Relaxed crystal structures

Rh4Pb5 (Fmmm), relaxed in r2SCAN:
{"group": "Fmmm", "cell": {"a": 5.775, "b": 9.895, "c": 26.708}, "sites": [["Rh", "8f", 0.25, 0.25, 0.25], ["Rh", "8i", 0, 0, 0.0844], ["Rh", "16j", 0.25, 0.25, 0.0814], ["Pb", "8h", 0, 0.1634, 0], ["Pb", "8i", 0, 0, 0.2855], ["Pb", "8i", 0, 0, 0.4117], ["Pb", "16m", 0, 0.1682, 0.1659]]}

Rh3Pb2Bi (P-62m), relaxed in r2SCAN:
{"group": "P-62m", "cell": {"a": 5.73, "c": 4.463}, "sites": [["Rh", "3f", 0.4643, 0, 0], ["Bi", "1a", 0, 0, 0], ["Pb", "2d", "1/3", "2/3", 0.5]]}

SrRh3Pb2 (P6mm), relaxed in r2SCAN:
{"group": "P6mm", "cell": {"a": 5.955, "c": 4.231}, "sites": [["Sr", "1a", 0, 0, 0], ["Rh", "3c", 0.5, 0, 0.2464], ["Pb", "2b", "1/3", "2/3", 0.7419]]}

BaRh3Pb2 (Pmmn), relaxed in r2SCAN:
{"group": "Pmmn", "origin": 2, "cell": {"a": 6.067, "b": 10.5, "c": 4.196}, "sites": [["Ba", "2a", 0.25, 0.25, 0.2945], ["Rh", "2b", 0.25, 0.75, 0.0079], ["Rh", "4c", 0, 0, 0], ["Pb", "4e", 0.25, 0.5831, 0.5007]]}
